Relaxed structures: Mo2C on BeTe(001)

The contact is strained to fit the semiconductor's face, in one or more orientations, and the learned potential PET-MAD chose the terminations. DFT then relaxed each cell, with the semiconductor's middle held.

A periodic cell with two interfaces (Be57C42Mo89Te63), relaxed in r2SCAN:
251
Lattice="4.0024 8.0047 0 -12.0071 4.0024 0 -7.7825 -1.5947 40.1865" pbc="T T T"
Te -4.002 2.001 0
Te 0 2.001 0
Te -8.005 6.003 0
Te -4.002 6.004 0
Te 0 6.003 0
Te -8.005 10.006 0
Te -4.002 10.006 0
Be -6.004 2.001 1.415
Be -2.001 2.001 1.415
Be -10.006 6.003 1.415
Be -6.003 6.003 1.415
Be -2.001 6.004 1.415
Be 2.001 6.003 1.415
Be -6.003 10.006 1.415
Te -10.006 4.002 2.83
Te -6.003 4.002 2.83
Te -2.001 4.002 2.83
Te -10.006 8.005 2.83
Te -6.003 8.005 2.83
Te -2.001 8.005 2.83
Te 2.001 8.005 2.83
Be -12.007 4.002 4.245
Be -8.005 4.002 4.245
Be -4.002 4.002 4.245
Be 0 4.002 4.245
Be -8.005 8.005 4.245
Be -4.002 8.005 4.245
Be 0 8.005 4.245
Te -4.032 6.018 5.641
Te 0.008 5.989 5.65
Te -3.978 1.99 5.659
Te 0.007 1.993 5.689
Te -8.048 6.005 5.674
Te -8.007 10.013 5.671
Te -4.017 10.004 5.668
Be -5.99 1.982 7.031
Be -6.042 6.038 7.046
Be -2.022 6.001 7.007
Be -1.984 1.955 7.1
Be -10.006 9.964 7.084
Be -6.017 10.031 7.107
Be -10.029 6.017 7.154
Te -6.02 4.007 8.392
Te -2.016 4.016 8.421
Te -1.95 7.973 8.432
Te -2.035 -0.101 8.55
Te -6.068 8.026 8.502
Te -10.027 4.009 8.602
Te -9.977 8.034 8.594
Be -3.989 8.027 9.734
Be -4.051 3.929 9.783
Be -7.914 4.034 9.91
Be -0.035 4.189 9.881
Be -12.065 3.935 9.98
Be -0.028 7.893 10.017
Be -7.986 8.073 10.119
Te -3.852 5.968 11.044
Te -12.38 6.094 11.006
Te -7.908 1.962 11.118
Te -4.277 1.974 11.285
Te -7.708 6.007 11.388
Te -0.022 5.966 11.585
Te -7.964 9.897 11.857
Mo -2.387 2.729 13.13
Mo -5.464 6.705 13.084
Mo -2.348 5.965 13.326
Mo -9.303 1.972 13.372
Mo -11.812 5.965 13.55
C -8.416 3.707 13.723
C -1.677 7.8 13.663
C -10.942 7.773 13.761
Mo -10.131 9.54 13.845
Mo -4.743 1.543 14.001
Mo -7.54 5.507 14.065
Mo -4.801 4.611 14.438
Mo -7.581 8.581 14.446
C -2.675 4.275 14.489
C -5.414 8.255 14.489
C -12.075 4.28 14.615
Mo -14.156 4.666 14.564
Mo -3.306 8.166 14.927
Mo -10.005 4.166 15.038
Mo -0.59 4.213 15.011
Mo -7.274 2.936 15.311
Mo -0.541 7.005 15.321
Mo -9.904 6.958 15.382
C -10.446 10.811 15.5
C -5.146 2.859 15.551
C -7.804 6.898 15.595
Mo -12.367 2.737 15.951
Mo -3.01 2.744 15.972
Mo -5.693 6.761 15.99
Mo -2.943 5.555 16.26
Mo -5.665 9.528 16.28
Mo -12.258 5.548 16.43
C -8.834 3.409 16.621
C -11.503 7.46 16.649
C -2.178 7.472 16.574
Mo -5.333 1.32 16.968
Mo -8.029 5.302 16.969
Mo -10.682 9.336 16.962
Mo -5.352 4.174 17.205
Mo -14.661 4.166 17.252
Mo -8.006 8.169 17.285
C -11.22 2.046 17.626
C -4.527 6.027 17.611
C -13.889 6.047 17.656
Mo -10.419 3.918 17.923
Mo -13.128 7.949 17.895
Mo -3.759 7.927 17.879
Mo -1.011 6.782 18.24
Mo -7.671 2.77 18.263
Mo -10.34 6.792 18.292
C -5.578 2.618 18.586
C -8.24 6.59 18.61
C -10.921 10.597 18.598
Mo -12.823 2.494 18.919
Mo -3.487 2.489 18.931
Mo -6.137 6.494 18.92
Mo -3.401 5.301 19.248
Mo -12.741 5.276 19.279
Mo -6.07 9.297 19.264
C -7.959 1.175 19.576
C -10.631 5.191 19.591
C -1.304 5.192 19.581
Mo -5.854 1.012 19.911
Mo -8.533 4.991 19.907
Mo -11.213 9.018 19.932
Mo -5.77 3.849 20.298
Mo -15.14 3.86 20.275
Mo -8.45 7.856 20.301
C -14.356 5.749 20.565
C -5.01 5.748 20.562
C -7.683 9.751 20.567
Mo -10.883 3.625 20.945
Mo -13.531 7.624 20.937
Mo -4.172 7.616 20.926
Mo -8.192 2.464 21.209
Mo -10.881 6.483 21.215
Mo -1.53 6.472 21.215
C -4.716 0.328 21.601
C -7.384 4.34 21.586
C -10.046 8.341 21.604
Mo -6.617 6.239 21.844
Mo -13.283 2.234 21.863
Mo -3.942 2.219 21.87
Mo -13.204 5.108 22.25
Mo -6.51 9.117 22.237
Mo -3.851 5.089 22.26
C -8.419 0.909 22.567
C -11.119 4.925 22.584
C -1.766 4.909 22.577
Mo -6.324 0.78 22.908
Mo -9.021 4.807 22.879
Mo -11.671 8.807 22.897
Mo -15.587 3.598 23.239
Mo -6.233 3.572 23.182
Mo -8.913 7.598 23.244
C -13.468 3.523 23.532
C -4.118 3.491 23.541
C -6.786 7.505 23.51
Mo -11.346 3.288 23.88
Mo -4.676 7.321 23.914
Mo -14.016 7.342 23.966
Mo -11.358 6.219 24.242
Mo -8.624 2.156 24.287
Mo -1.932 6.151 24.294
C -7.872 4.036 24.477
C -10.554 8.074 24.549
C -5.158 0.03 24.598
Mo -4.334 1.903 24.825
Mo -7.008 5.874 24.784
Mo -9.68 9.922 24.791
Mo -13.655 4.745 25.201
Mo -4.356 4.729 25.183
Mo -6.958 8.717 25.174
C -3.566 6.623 25.581
C -10.248 2.636 25.652
Mo -9.567 4.612 25.665
C -12.997 6.646 25.734
Mo -6.814 0.548 25.817
Mo -12.176 8.618 25.919
Mo -6.752 3.337 26.105
Mo -9.33 7.327 26.116
Mo -15.965 3.255 26.166
C -4.763 3.071 26.473
C -13.907 3.185 26.527
C -7.247 7.11 26.51
Mo -5.248 7.128 26.71
Mo -11.896 3.042 26.818
Mo -14.797 7.02 26.885
Mo -8.832 1.878 27.032
Mo -11.616 5.921 27.033
Mo -2.448 5.887 27.094
Be -7.806 5.608 27.156
Be -10.198 9.626 27.221
Te -8.366 8.731 28.495
Te -7.4 0.095 28.589
Te -15.672 4.675 28.666
Te -12.054 8.126 28.707
Te -7.732 3.955 28.839
Te -3.772 4.432 29.03
Te -11.753 4.339 29.196
Be -5.54 0.45 30.266
Be -13.881 4.414 30.322
Be -9.981 8.497 30.275
Be -5.816 4.314 30.401
Be -13.87 8.402 30.421
Be -9.719 4.339 30.484
Te -5.811 6.421 31.554
Te -9.753 2.296 31.676
Te -13.855 2.419 31.728
Te -9.746 6.465 31.653
Te -13.734 10.447 31.694
Te -5.766 2.338 31.757
Te -13.793 6.392 31.763
Be -3.864 6.404 33.028
Be -11.722 2.402 33.084
Be -7.842 2.389 33.137
Be -11.748 6.393 33.118
Be -7.698 6.411 33.075
Be -15.802 2.409 33.171
Be -15.789 6.405 33.177
Te -11.778 0.403 34.515
Te -7.791 0.376 34.523
Te -11.781 4.397 34.522
Te -7.782 4.413 34.522
Te -15.785 8.43 34.52
Te -11.784 8.396 34.536
Te -15.786 4.404 34.564
Be -9.784 0.407 35.941
Be -17.788 4.409 35.941
Be -13.786 4.409 35.941
Be -9.784 4.409 35.941
Be -5.781 4.409 35.941
Be -13.786 8.411 35.941
Be -9.784 8.411 35.941
Te -17.788 2.408 37.356
Te -13.786 2.408 37.356
Te -9.784 2.408 37.356
Te -5.781 2.408 37.356
Te -13.786 6.41 37.356
Te -9.784 6.41 37.356
Te -5.781 6.41 37.356
Be -15.787 2.408 38.771
Be -11.785 2.408 38.771
Be -7.783 2.408 38.771
Be -15.787 6.41 38.771
Be -11.785 6.41 38.771
Be -7.783 6.41 38.771
Be -3.78 6.41 38.771

A periodic cell with two interfaces (Be48C32Mo65Te54), relaxed in r2SCAN:
199
Lattice="8.0047 0 0 0 12.0071 0 -1.5875 -5.2497 37.9905" pbc="T T T"
Te 0 2.001 0
Te 4.002 2.001 0
Te 0 6.003 0
Te 4.002 6.003 0
Te 0 10.006 0
Te 4.002 10.006 0
Be 2.001 2.001 1.415
Be 6.004 2.001 1.415
Be 2.001 6.003 1.415
Be 6.004 6.003 1.415
Be 2.001 10.006 1.415
Be 6.004 10.006 1.415
Te 2.001 0 2.83
Te 6.003 0 2.83
Te 2.001 4.002 2.83
Te 6.003 4.002 2.83
Te 2.001 8.005 2.83
Te 6.003 8.005 2.83
Be 0 0 4.245
Be 4.002 0 4.245
Be 0 4.002 4.245
Be 4.002 4.002 4.245
Be 0 8.005 4.245
Be 4.002 8.005 4.245
Te -0.025 6.009 5.644
Te 0 1.998 5.674
Te 3.99 1.997 5.668
Te 3.985 6.018 5.661
Te 0.005 10.004 5.666
Te 3.982 9.993 5.665
Be 1.963 6.022 7.04
Be 5.994 1.944 7.081
Be 1.995 1.983 7.099
Be 5.988 6.022 7.062
Be 1.993 9.993 7.108
Be 5.996 10.051 7.053
Te 5.839 -0.034 8.469
Te 1.978 4.04 8.453
Te 5.974 4.027 8.457
Te 1.876 7.975 8.53
Te 5.966 8.023 8.497
Te 1.95 -0.027 8.572
Be -0.183 -0.027 9.718
Be -0.015 4.065 9.849
Be 3.949 4.086 9.832
Be 3.908 8.037 9.792
Be -0.128 7.949 10.027
Be 2.913 0.074 10.844
Te -0.001 1.973 11.084
Te 4.165 2.211 11.33
Te 4.062 9.904 11.273
Te -0.006 5.94 11.384
Te 4.054 6.069 11.419
Te -0.089 10.054 11.54
Mo 2.046 1.412 12.852
Mo 2.08 -1.046 13.081
Mo 5.992 4.888 13.125
Mo 3.403 8.31 13.507
Mo 7.406 2.251 13.71
C 5.741 1.031 13.896
Mo 2.938 5.506 13.933
C 1.728 7.205 13.946
Mo 6.991 -0.621 13.961
Mo 4.475 2.741 14.042
C -0.248 4.189 14.002
C 3.756 -1.796 14.138
Mo 0.472 8.854 14.302
Mo 0.054 6.134 14.569
C 4.765 4.711 14.749
C 6.774 7.824 14.666
C 0.847 -1.179 14.799
Mo 4.153 0.088 14.774
C 2.801 1.815 14.771
Mo 1.499 3.584 14.995
Mo 5.555 9.515 15.041
Mo 5.103 6.75 15.177
Mo 1.088 0.763 15.336
Mo 6.505 4.067 15.822
Mo 2.529 -1.989 15.862
Mo 6.336 1.362 16.048
Mo 2.318 7.379 16.045
Mo -0.257 -1.322 16.611
Mo 3.737 4.686 16.579
Mo -0.645 7.881 16.798
Mo 3.348 1.878 16.856
C 2.038 3.608 17.043
C 4.072 6.647 17.042
C 6.049 9.592 17.064
C 0.018 0.636 17.157
Mo 0.731 5.32 17.179
Mo 4.761 -0.691 17.264
Mo 0.418 2.57 17.723
Mo 4.405 8.562 17.737
C 5.152 1.241 17.849
C 1.15 7.245 17.812
C 3.133 -1.726 17.906
C 7.136 4.272 17.856
Mo 5.847 5.998 18.037
Mo 1.825 0.002 18.102
Mo 5.431 3.209 18.336
Mo 1.439 9.202 18.356
Mo 6.846 0.526 18.928
Mo 2.858 6.5 18.855
Mo 6.631 -2.201 19.128
Mo 2.613 3.796 19.102
Mo 4.05 1.123 19.643
Mo 0.063 7.116 19.633
Mo 3.697 -1.667 19.944
Mo -0.329 4.317 19.903
C 6.383 6.044 20.096
C 0.362 9.092 20.129
C 2.387 0.047 20.177
C 4.338 3.07 20.16
Mo 1.088 1.747 20.319
Mo 5.101 7.757 20.26
Mo 4.775 4.991 20.734
Mo 0.779 -1.003 20.805
C 5.459 -2.312 20.941
C 1.422 3.687 20.927
C 3.461 6.692 20.885
C -0.547 0.684 20.974
Mo 2.175 8.417 21.125
Mo 6.149 2.403 21.157
Mo 1.74 5.651 21.372
Mo 5.735 -0.336 21.49
Mo 3.153 2.937 21.941
Mo -0.796 8.928 21.91
Mo 6.995 6.25 22.136
Mo 2.975 0.341 22.215
Mo 4.496 -2.475 22.82
Mo 0.419 3.579 22.822
Mo 3.983 6.826 22.907
Mo 0.025 0.809 22.985
C 6.73 2.487 23.22
Mo 5.42 4.202 23.244
C 2.766 8.551 23.173
Mo 1.453 -1.766 23.311
C 0.722 5.554 23.261
C 4.67 -0.532 23.398
Mo 5.041 1.469 23.749
Mo 1.105 7.533 23.681
Mo 2.64 4.884 23.939
C -0.157 -2.769 23.96
C 1.684 0.206 23.983
C 3.84 3.174 24.058
C 5.57 6.085 24.066
Mo 6.197 8.022 24.222
Mo 6.515 -1.196 24.325
Mo 2.242 2.112 24.691
Mo -0.659 5.458 24.766
Mo 3.242 -0.585 24.915
Be -0.996 2.865 24.947
Te 6.195 0.827 26.237
Te 2.391 -3.033 26.372
Te 2.24 4.416 26.613
Te 6.414 -2.92 26.695
Te 2.22 0.751 27.042
Te 6.395 4.521 27.019
Be 4.321 -3.194 27.961
Be 0.527 -3.061 28.02
Be 4.366 0.776 28.138
Be 4.239 4.648 28.121
Be 0.413 4.676 28.321
Te 0.447 6.841 29.405
Te 4.37 6.767 29.376
Te 4.41 -1.253 29.485
Te 0.421 -1.182 29.485
Te 0.427 2.677 29.576
Te 4.4 2.729 29.583
Be 6.423 6.779 30.841
Be 6.461 -1.266 30.889
Be 2.369 -1.245 30.902
Be 2.404 6.786 30.892
Be 2.364 2.741 30.98
Be 6.466 2.769 30.955
Te 6.408 -3.259 32.311
Te 2.423 -3.243 32.327
Te 6.413 0.741 32.334
Te 2.42 4.782 32.326
Te 6.413 4.793 32.314
Te 2.416 0.735 32.359
Be 0.414 -3.248 33.745
Be 4.416 -3.248 33.745
Be 0.414 0.754 33.745
Be 4.416 0.754 33.745
Be 0.414 4.756 33.745
Be 4.416 4.756 33.745
Te 0.414 -1.247 35.16
Te 4.416 -1.247 35.16
Te 0.414 2.755 35.16
Te 4.416 2.755 35.16
Te 0.414 6.757 35.16
Te 4.416 6.757 35.16
Be 2.415 -1.247 36.576
Be 6.417 -1.247 36.576
Be 2.415 2.755 36.576
Be 6.417 2.755 36.576
Be 2.415 6.757 36.576
Be 6.417 6.757 36.576
